Relaxed structures from a DFT study of the reaction SiHCl3(g) → SiCl3* + H* (dissociative adsorption) at neighbouring atoms of two dimers in one row (bare Ge and bare Ge) on clean Ge(001)-2×1

They can include metastable forms and reference structures, such as a clean host or a free molecule. Learned potentials proposed many of the starting structures, and made any amorphous part.

A slab (Cl3Ge112H33Si), relaxed in r2SCAN+rVV10 with the first 64 atoms held:
149
Lattice="16.001 0 0 0 16.001 0 0 0 27.5" pbc="T T F"
H 2 0.829 6
H 6 0.829 6
H 10.001 0.829 6
H 14.001 0.829 6
H 2 3.171 6
H 6 3.171 6
H 10.001 3.171 6
H 14.001 3.171 6
H 2 4.829 6
H 6 4.829 6
H 10.001 4.829 6
H 14.001 4.829 6
H 2 7.171 6
H 6 7.171 6
H 10.001 7.171 6
H 14.001 7.171 6
H 2 8.83 6
H 6 8.83 6
H 10.001 8.83 6
H 14.001 8.83 6
H 2 11.172 6
H 6 11.172 6
H 10.001 11.172 6
H 14.001 11.172 6
H 2 12.83 6
H 6 12.83 6
H 10.001 12.83 6
H 14.001 12.83 6
H 2 15.172 6
H 6 15.172 6
H 10.001 15.172 6
H 14.001 15.172 6
Ge 2 2 7
Ge 6 2 7
Ge 10.001 2 7
Ge 14.001 2 7
Ge 2 6 7
Ge 6 6 7
Ge 10.001 6 7
Ge 14.001 6 7
Ge 2 10.001 7
Ge 6 10.001 7
Ge 10.001 10.001 7
Ge 14.001 10.001 7
Ge 2 14.001 7
Ge 6 14.001 7
Ge 10.001 14.001 7
Ge 14.001 14.001 7
Ge 0 2 8.414
Ge 4 2 8.414
Ge 8.001 2 8.414
Ge 12.001 2 8.414
Ge 0 6 8.414
Ge 4 6 8.414
Ge 8.001 6 8.414
Ge 12.001 6 8.414
Ge 0 10.001 8.414
Ge 4 10.001 8.414
Ge 8.001 10.001 8.414
Ge 12.001 10.001 8.414
Ge 0 14.001 8.414
Ge 4 14.001 8.414
Ge 8.001 14.001 8.414
Ge 12.001 14.001 8.414
Ge 4.066 0 9.824
Ge 7.988 0 9.825
Ge 12.066 0 9.823
Ge 15.99 0 9.824
Ge 4.013 4 9.825
Ge 7.936 4.001 9.825
Ge 12.012 3.998 9.822
Ge 15.937 4 9.822
Ge 4.065 8 9.825
Ge 7.987 8.001 9.825
Ge 12.063 8 9.822
Ge 15.99 8.001 9.824
Ge 4.013 12 9.825
Ge 7.936 12 9.825
Ge 12.012 12.002 9.822
Ge 15.937 12.001 9.822
Ge 2.035 0 11.144
Ge 10.035 0.001 11.144
Ge 1.966 4 11.143
Ge 9.968 3.999 11.144
Ge 2.034 8.001 11.146
Ge 10.032 8.001 11.144
Ge 1.966 12 11.143
Ge 9.968 12 11.144
Ge 6.033 0 11.333
Ge 14.034 0 11.327
Ge 5.969 4.002 11.333
Ge 13.968 3.997 11.323
Ge 6.031 8.001 11.333
Ge 14.031 8 11.323
Ge 5.969 11.999 11.334
Ge 13.968 12.004 11.323
Ge 2.001 2.001 12.534
Ge 10.002 2 12.535
Ge 1.998 5.998 12.534
Ge 9.994 5.998 12.531
Ge 1.997 10.003 12.537
Ge 9.994 10.002 12.534
Ge 2.001 14 12.532
Ge 10.002 14.001 12.532
Ge 6.002 2.002 12.794
Ge 14.002 1.999 12.786
Ge 5.995 6.003 12.798
Ge 13.993 5.997 12.778
Ge 5.995 9.999 12.797
Ge 13.993 10.004 12.776
Ge 6.002 14 12.795
Ge 14.002 14.002 12.787
Ge 3.914 1.874 14.131
Ge 11.919 1.87 14.126
Ge 0.086 2.129 14.126
Ge 8.09 2.13 14.131
Ge 0.072 5.862 14.117
Ge 8.09 5.866 14.125
Ge 3.906 6.135 14.136
Ge 11.913 6.133 14.117
Ge 3.907 9.869 14.137
Ge 11.914 9.87 14.119
Ge 0.07 10.136 14.118
Ge 8.088 10.134 14.127
Ge 0.087 13.87 14.126
Ge 8.092 13.87 14.13
Ge 3.912 14.13 14.13
Ge 11.917 14.133 14.124
Ge 0.986 -0.001 14.913
Ge 8.992 -0.001 14.916
Ge 3.011 4.003 14.917
Ge 11.023 4.002 14.903
Ge 0.95 7.999 14.886
Ge 8.98 8 14.931
Ge 3.011 12 14.917
Ge 11.022 12.001 14.904
Ge 3.375 0.001 15.742
Ge 11.383 0 15.74
Ge 0.617 4.001 15.74
Ge 8.638 4.003 15.741
Ge 3.323 8.002 15.737
Ge 11.395 8.001 15.744
Ge 0.616 11.998 15.74
Ge 8.637 11.998 15.743
H 8.391 7.983 17.102
Cl 6.109 6.325 17.618
Cl 6.121 9.656 17.621
Si 7.201 7.986 17.998
Cl 7.846 7.984 19.914

A slab (Cl3Ge112H33Si), relaxed in r2SCAN+rVV10 with the first 64 atoms held:
149
Lattice="16.001 0 0 0 16.001 0 0 0 27.5" pbc="T T F"
H 2 0.829 6
H 6 0.829 6
H 10.001 0.829 6
H 14.001 0.829 6
H 2 3.171 6
H 6 3.171 6
H 10.001 3.171 6
H 14.001 3.171 6
H 2 4.829 6
H 6 4.829 6
H 10.001 4.829 6
H 14.001 4.829 6
H 2 7.171 6
H 6 7.171 6
H 10.001 7.171 6
H 14.001 7.171 6
H 2 8.83 6
H 6 8.83 6
H 10.001 8.83 6
H 14.001 8.83 6
H 2 11.172 6
H 6 11.172 6
H 10.001 11.172 6
H 14.001 11.172 6
H 2 12.83 6
H 6 12.83 6
H 10.001 12.83 6
H 14.001 12.83 6
H 2 15.172 6
H 6 15.172 6
H 10.001 15.172 6
H 14.001 15.172 6
Ge 2 2 7
Ge 6 2 7
Ge 10.001 2 7
Ge 14.001 2 7
Ge 2 6 7
Ge 6 6 7
Ge 10.001 6 7
Ge 14.001 6 7
Ge 2 10.001 7
Ge 6 10.001 7
Ge 10.001 10.001 7
Ge 14.001 10.001 7
Ge 2 14.001 7
Ge 6 14.001 7
Ge 10.001 14.001 7
Ge 14.001 14.001 7
Ge 0 2 8.414
Ge 4 2 8.414
Ge 8.001 2 8.414
Ge 12.001 2 8.414
Ge 0 6 8.414
Ge 4 6 8.414
Ge 8.001 6 8.414
Ge 12.001 6 8.414
Ge 0 10.001 8.414
Ge 4 10.001 8.414
Ge 8.001 10.001 8.414
Ge 12.001 10.001 8.414
Ge 0 14.001 8.414
Ge 4 14.001 8.414
Ge 8.001 14.001 8.414
Ge 12.001 14.001 8.414
Ge 4.064 0 9.823
Ge 7.988 0.001 9.825
Ge 12.063 0 9.824
Ge 15.987 0 9.825
Ge 4.012 4 9.825
Ge 7.937 4 9.824
Ge 12.014 3.998 9.823
Ge 15.936 4 9.823
Ge 4.064 8 9.823
Ge 7.989 8.001 9.824
Ge 12.064 8 9.822
Ge 15.988 8.001 9.825
Ge 4.012 12.001 9.824
Ge 7.938 12.001 9.824
Ge 12.016 12.002 9.822
Ge 15.936 12.001 9.824
Ge 2.033 0.001 11.143
Ge 10.033 0.001 11.147
Ge 1.966 4 11.144
Ge 9.97 3.998 11.142
Ge 2.034 8.001 11.144
Ge 10.034 8.001 11.143
Ge 1.966 12 11.144
Ge 9.973 12.002 11.14
Ge 6.031 0.002 11.329
Ge 14.029 -0.001 11.331
Ge 5.969 4.001 11.329
Ge 13.969 3.999 11.329
Ge 6.031 8.001 11.327
Ge 14.03 8 11.329
Ge 5.969 12.001 11.328
Ge 13.969 11.999 11.331
Ge 1.998 2 12.534
Ge 9.998 2.001 12.539
Ge 1.999 6.001 12.533
Ge 9.994 5.997 12.524
Ge 1.999 10 12.536
Ge 9.997 10.006 12.526
Ge 1.997 14.001 12.532
Ge 9.998 13.999 12.532
Ge 6 2.002 12.791
Ge 13.997 1.999 12.791
Ge 5.999 6.001 12.789
Ge 13.996 6 12.789
Ge 5.998 10.001 12.787
Ge 13.994 9.999 12.791
Ge 5.997 14.002 12.789
Ge 13.997 13.999 12.793
Ge 3.913 1.872 14.128
Ge 11.912 1.869 14.133
Ge 0.084 2.128 14.128
Ge 8.083 2.136 14.135
Ge 0.083 5.869 14.126
Ge 8.094 5.869 14.109
Ge 3.913 6.132 14.128
Ge 11.904 6.126 14.12
Ge 3.915 9.872 14.13
Ge 11.905 9.863 14.129
Ge 0.082 10.128 14.128
Ge 8.094 10.134 14.104
Ge 0.084 13.87 14.128
Ge 8.083 13.875 14.124
Ge 3.911 14.132 14.127
Ge 11.907 14.125 14.13
Ge 0.984 -0.001 14.914
Ge 8.983 0.004 14.917
Ge 3.012 4.002 14.913
Ge 11.006 3.999 14.912
Ge 0.983 7.998 14.915
Ge 3.013 12.001 14.913
Ge 11.007 11.994 14.914
Ge 8.956 8.002 14.95
Ge 3.376 0.001 15.741
Ge 0.621 3.999 15.74
Ge 8.619 4.014 15.744
Ge 3.375 8.002 15.742
Ge 11.384 7.988 15.748
Ge 0.622 11.998 15.741
Ge 8.611 11.998 15.728
Ge 11.373 15.997 15.742
Cl 7.574 8.033 17.529
H 9.783 9.868 17.783
Si 8.925 9.087 18.678
Cl 10.016 7.766 19.752
Cl 7.879 10.305 19.91

A slab (Cl3Ge112H33Si), relaxed in r2SCAN+rVV10 with the first 64 atoms held:
149
Lattice="16.001 0 0 0 16.001 0 0 0 27.5" pbc="T T F"
H 2 0.829 6
H 6 0.829 6
H 10.001 0.829 6
H 14.001 0.829 6
H 2 3.171 6
H 6 3.171 6
H 10.001 3.171 6
H 14.001 3.171 6
H 2 4.829 6
H 6 4.829 6
H 10.001 4.829 6
H 14.001 4.829 6
H 2 7.171 6
H 6 7.171 6
H 10.001 7.171 6
H 14.001 7.171 6
H 2 8.83 6
H 6 8.83 6
H 10.001 8.83 6
H 14.001 8.83 6
H 2 11.172 6
H 6 11.172 6
H 10.001 11.172 6
H 14.001 11.172 6
H 2 12.83 6
H 6 12.83 6
H 10.001 12.83 6
H 14.001 12.83 6
H 2 15.172 6
H 6 15.172 6
H 10.001 15.172 6
H 14.001 15.172 6
Ge 2 2 7
Ge 6 2 7
Ge 10.001 2 7
Ge 14.001 2 7
Ge 2 6 7
Ge 6 6 7
Ge 10.001 6 7
Ge 14.001 6 7
Ge 2 10.001 7
Ge 6 10.001 7
Ge 10.001 10.001 7
Ge 14.001 10.001 7
Ge 2 14.001 7
Ge 6 14.001 7
Ge 10.001 14.001 7
Ge 14.001 14.001 7
Ge 0 2 8.414
Ge 4 2 8.414
Ge 8.001 2 8.414
Ge 12.001 2 8.414
Ge 0 6 8.414
Ge 4 6 8.414
Ge 8.001 6 8.414
Ge 12.001 6 8.414
Ge 0 10.001 8.414
Ge 4 10.001 8.414
Ge 8.001 10.001 8.414
Ge 12.001 10.001 8.414
Ge 0 14.001 8.414
Ge 4 14.001 8.414
Ge 8.001 14.001 8.414
Ge 12.001 14.001 8.414
Ge 4.064 0 9.823
Ge 7.988 0 9.825
Ge 12.065 0 9.824
Ge 15.987 0 9.825
Ge 4.013 4 9.825
Ge 7.935 4 9.823
Ge 12.012 4 9.826
Ge 15.936 4 9.823
Ge 4.064 8 9.823
Ge 7.989 8.001 9.825
Ge 12.065 8 9.823
Ge 15.988 8.001 9.825
Ge 4.012 12.001 9.824
Ge 7.937 12.001 9.823
Ge 12.016 12.002 9.822
Ge 15.937 12.001 9.823
Ge 2.033 0.001 11.143
Ge 10.034 0.003 11.146
Ge 1.966 3.999 11.143
Ge 9.965 4.003 11.145
Ge 2.034 8.001 11.144
Ge 10.035 8.003 11.144
Ge 1.967 12.001 11.144
Ge 9.971 12.005 11.139
Ge 6.031 0.001 11.329
Ge 14.03 -0.001 11.331
Ge 5.969 4 11.331
Ge 13.97 3.998 11.328
Ge 6.031 7.998 11.328
Ge 14.032 8 11.329
Ge 5.969 12.002 11.327
Ge 13.971 12.001 11.329
Ge 2 2 12.535
Ge 9.999 2.003 12.538
Ge 1.999 6 12.531
Ge 9.994 6.004 12.535
Ge 2.001 10.001 12.534
Ge 10.008 10.008 12.528
Ge 1.999 14.001 12.531
Ge 10 14.001 12.533
Ge 6.001 2 12.791
Ge 13.999 1.999 12.79
Ge 6.001 6 12.793
Ge 14 5.998 12.788
Ge 5.999 10 12.783
Ge 14.002 10.001 12.788
Ge 5.998 14.002 12.788
Ge 13.998 13.999 12.793
Ge 3.914 1.87 14.128
Ge 11.915 1.868 14.132
Ge 0.085 2.128 14.128
Ge 8.086 2.13 14.133
Ge 0.086 5.869 14.126
Ge 8.085 5.868 14.135
Ge 3.912 6.128 14.126
Ge 11.912 6.125 14.12
Ge 3.917 9.871 14.128
Ge 11.918 9.865 14.129
Ge 0.087 10.128 14.127
Ge 8.091 10.129 14.104
Ge 0.087 13.869 14.127
Ge 8.084 13.872 14.124
Ge 3.912 14.131 14.125
Ge 11.909 14.122 14.13
Ge 8.985 -0.001 14.914
Ge 3.013 3.999 14.914
Ge 11.014 3.998 14.916
Ge 0.985 7.998 14.913
Ge 8.981 8.002 14.92
Ge 3.015 12 14.912
Ge 11.016 11.99 14.923
Ge 0.985 15.999 14.913
Ge 3.377 -0.001 15.741
Ge 0.622 3.999 15.741
Ge 3.378 7.999 15.738
Ge 11.388 7.992 15.739
Ge 0.625 11.999 15.74
Ge 8.612 11.992 15.726
Ge 11.375 15.996 15.742
Ge 8.624 4 15.751
H 8.1 9.282 17.169
Si 8.556 8.999 18.54
Cl 8.787 6.989 18.729
Cl 10.321 9.943 18.879
Cl 7.17 9.66 19.863

A slab (Cl3Ge112H35Si), relaxed in r2SCAN+rVV10 with the first 64 atoms held:
151
Lattice="16.001 0 0 0 16.001 0 0 0 27.5" pbc="T T F"
H 2 0.829 6
H 6 0.829 6
H 10.001 0.829 6
H 14.001 0.829 6
H 2 3.171 6
H 6 3.171 6
H 10.001 3.171 6
H 14.001 3.171 6
H 2 4.829 6
H 6 4.829 6
H 10.001 4.829 6
H 14.001 4.829 6
H 2 7.171 6
H 6 7.171 6
H 10.001 7.171 6
H 14.001 7.171 6
H 2 8.83 6
H 6 8.83 6
H 10.001 8.83 6
H 14.001 8.83 6
H 2 11.172 6
H 6 11.172 6
H 10.001 11.172 6
H 14.001 11.172 6
H 2 12.83 6
H 6 12.83 6
H 10.001 12.83 6
H 14.001 12.83 6
H 2 15.172 6
H 6 15.172 6
H 10.001 15.172 6
H 14.001 15.172 6
Ge 2 2 7
Ge 6 2 7
Ge 10.001 2 7
Ge 14.001 2 7
Ge 2 6 7
Ge 6 6 7
Ge 10.001 6 7
Ge 14.001 6 7
Ge 2 10.001 7
Ge 6 10.001 7
Ge 10.001 10.001 7
Ge 14.001 10.001 7
Ge 2 14.001 7
Ge 6 14.001 7
Ge 10.001 14.001 7
Ge 14.001 14.001 7
Ge 0 2 8.414
Ge 4 2 8.414
Ge 8.001 2 8.414
Ge 12.001 2 8.414
Ge 0 6 8.414
Ge 4 6 8.414
Ge 8.001 6 8.414
Ge 12.001 6 8.414
Ge 0 10.001 8.414
Ge 4 10.001 8.414
Ge 8.001 10.001 8.414
Ge 12.001 10.001 8.414
Ge 0 14.001 8.414
Ge 4 14.001 8.414
Ge 8.001 14.001 8.414
Ge 12.001 14.001 8.414
Ge 4.056 0.002 9.82
Ge 7.986 0.005 9.82
Ge 12.063 0.003 9.822
Ge 15.982 0 9.828
Ge 4.019 4 9.829
Ge 7.943 3.999 9.827
Ge 12.012 3.995 9.825
Ge 15.942 4 9.822
Ge 4.059 7.999 9.824
Ge 7.98 7.999 9.819
Ge 12.05 8 9.822
Ge 15.984 8.001 9.827
Ge 4.014 12 9.825
Ge 7.955 12.001 9.823
Ge 12.023 12.001 9.819
Ge 15.941 12.002 9.824
Ge 2.028 0.001 11.144
Ge 10.029 0.006 11.138
Ge 1.97 4.001 11.145
Ge 2.029 8 11.148
Ge 10.017 7.997 11.14
Ge 1.969 12 11.148
Ge 9.989 11.994 11.142
Ge 9.974 3.998 11.155
Ge 6.024 0.01 11.317
Ge 5.978 4.007 11.338
Ge 13.973 3.995 11.325
Ge 6.025 7.992 11.328
Ge 14.018 8.006 11.325
Ge 5.982 11.994 11.317
Ge 13.975 12.007 11.331
Ge 14.025 15.996 11.337
Ge 2 2.001 12.535
Ge 2 6 12.537
Ge 9.965 5.997 12.517
Ge 1.999 10 12.539
Ge 10.005 9.994 12.506
Ge 2.002 14.003 12.534
Ge 10.051 14.01 12.494
Ge 10.002 1.994 12.553
Ge 5.996 2 12.794
Ge 14.003 2 12.795
Ge 6.016 6.001 12.809
Ge 14.013 5.999 12.777
Ge 5.989 10 12.781
Ge 14.005 10.002 12.789
Ge 5.974 14.004 12.759
Ge 13.988 14.001 12.808
Ge 8.099 13.998 14.016
Ge 3.91 1.872 14.132
Ge 0.089 2.126 14.132
Ge 0.088 5.87 14.135
Ge 8.122 5.911 14.123
Ge 11.902 6.024 14.073
Ge 3.917 6.135 14.13
Ge 3.912 9.872 14.131
Ge 8.111 9.979 14.052
Ge 11.882 9.997 14.07
Ge 0.088 10.132 14.137
Ge 0.087 13.869 14.129
Ge 3.91 14.133 14.131
Ge 11.88 14.106 14.119
Ge 11.924 1.849 14.151
Ge 8.076 2.141 14.151
Ge 10.957 3.946 14.937
Ge 3.014 4.006 14.916
Ge 0.988 8.001 14.922
Ge 3.022 12.002 14.923
Ge 0.991 15.996 14.916
Ge 9.035 0.045 14.958
Ge 8.71 7.971 15.325
Ge 11.205 8.008 15.341
Ge 8.798 12.004 15.256
Ge 11.294 12.034 15.301
Ge 3.383 0 15.749
Ge 0.622 3.996 15.747
Ge 8.577 4.029 15.74
Ge 3.383 8.003 15.748
Ge 0.625 12.005 15.753
Ge 11.428 15.971 15.76
H 8.199 8.009 16.774
H 11.768 7.988 16.772
H 11.745 11.998 16.771
Cl 5.81 12.006 17.324
Si 7.858 12.207 17.405
Cl 8.259 14.066 18.184
Cl 8.568 10.803 18.712

A slab (Cl3Ge112H33Si), relaxed in r2SCAN+rVV10 with the first 64 atoms held:
149
Lattice="16.001 0 0 0 16.001 0 0 0 27.5" pbc="T T F"
H 2 0.829 6
H 6 0.829 6
H 10.001 0.829 6
H 14.001 0.829 6
H 2 3.171 6
H 6 3.171 6
H 10.001 3.171 6
H 14.001 3.171 6
H 2 4.829 6
H 6 4.829 6
H 10.001 4.829 6
H 14.001 4.829 6
H 2 7.171 6
H 6 7.171 6
H 10.001 7.171 6
H 14.001 7.171 6
H 2 8.83 6
H 6 8.83 6
H 10.001 8.83 6
H 14.001 8.83 6
H 2 11.172 6
H 6 11.172 6
H 10.001 11.172 6
H 14.001 11.172 6
H 2 12.83 6
H 6 12.83 6
H 10.001 12.83 6
H 14.001 12.83 6
H 2 15.172 6
H 6 15.172 6
H 10.001 15.172 6
H 14.001 15.172 6
Ge 2 2 7
Ge 6 2 7
Ge 10.001 2 7
Ge 14.001 2 7
Ge 2 6 7
Ge 6 6 7
Ge 10.001 6 7
Ge 14.001 6 7
Ge 2 10.001 7
Ge 6 10.001 7
Ge 10.001 10.001 7
Ge 14.001 10.001 7
Ge 2 14.001 7
Ge 6 14.001 7
Ge 10.001 14.001 7
Ge 14.001 14.001 7
Ge 0 2 8.414
Ge 4 2 8.414
Ge 8.001 2 8.414
Ge 12.001 2 8.414
Ge 0 6 8.414
Ge 4 6 8.414
Ge 8.001 6 8.414
Ge 12.001 6 8.414
Ge 0 10.001 8.414
Ge 4 10.001 8.414
Ge 8.001 10.001 8.414
Ge 12.001 10.001 8.414
Ge 0 14.001 8.414
Ge 4 14.001 8.414
Ge 8.001 14.001 8.414
Ge 12.001 14.001 8.414
Ge 4.052 0.004 9.815
Ge 7.98 -0.001 9.82
Ge 12.067 0.001 9.818
Ge 15.987 0.002 9.821
Ge 4.016 4.002 9.83
Ge 7.942 4 9.831
Ge 12.008 3.995 9.83
Ge 15.935 4.002 9.826
Ge 4.063 7.999 9.822
Ge 7.991 8.004 9.833
Ge 12.062 8.002 9.825
Ge 15.991 8 9.825
Ge 4.011 11.999 9.823
Ge 7.944 12 9.821
Ge 12.026 12 9.818
Ge 15.941 12 9.824
Ge 2.027 0.004 11.144
Ge 10.032 0.009 11.129
Ge 1.965 4.003 11.146
Ge 2.034 7.999 11.145
Ge 1.968 12 11.148
Ge 9.986 11.976 11.132
Ge 9.97 3.995 11.164
Ge 10.042 7.977 11.161
Ge 6.015 0.019 11.312
Ge 14.032 0.011 11.325
Ge 5.974 4.015 11.339
Ge 13.965 4.005 11.332
Ge 6.024 7.988 11.328
Ge 14.032 7.991 11.324
Ge 5.974 11.992 11.32
Ge 13.973 11.997 11.331
Ge 1.994 2.001 12.536
Ge 1.997 6.002 12.54
Ge 1.997 9.999 12.537
Ge 9.974 10 12.534
Ge 1.998 14.004 12.53
Ge 10.012 13.992 12.48
Ge 10 1.977 12.551
Ge 9.969 5.982 12.557
Ge 5.947 14.012 12.745
Ge 5.989 2.007 12.791
Ge 13.992 2.006 12.793
Ge 6.021 6.006 12.82
Ge 13.977 6.002 12.801
Ge 5.976 9.992 12.779
Ge 13.999 9.989 12.786
Ge 14.015 14.01 12.776
Ge 8.062 14.026 14.003
Ge 3.905 1.878 14.131
Ge 11.908 1.893 14.14
Ge 0.079 2.134 14.13
Ge 8.066 2.167 14.141
Ge 0.074 5.872 14.127
Ge 8.12 5.948 14.146
Ge 3.916 6.138 14.132
Ge 11.89 6.157 14.145
Ge 11.908 9.801 14.119
Ge 3.905 9.868 14.135
Ge 8.076 9.916 14.077
Ge 0.082 10.125 14.129
Ge 0.09 13.876 14.127
Ge 3.899 14.135 14.134
Ge 11.916 14.18 14.089
Ge 0.983 0.007 14.918
Ge 3.009 4.012 14.916
Ge 10.986 4.028 14.904
Ge 0.981 7.996 14.919
Ge 3.015 11.999 14.918
Ge 11.218 11.994 14.888
Ge 8.995 0.069 14.962
Ge 8.735 11.999 15.193
Ge 8.8 7.968 15.383
Ge 0.618 4.004 15.742
Ge 8.611 4.043 15.722
Ge 0.617 12.001 15.743
Ge 3.377 0.006 15.75
Ge 11.403 0.01 15.76
Ge 3.373 8.001 15.753
Ge 11.348 7.996 15.796
H 8.069 8.006 16.741
Cl 5.936 12.072 17.422
Si 7.985 12.252 17.41
Cl 8.445 14.122 18.127
Cl 8.761 10.866 18.693
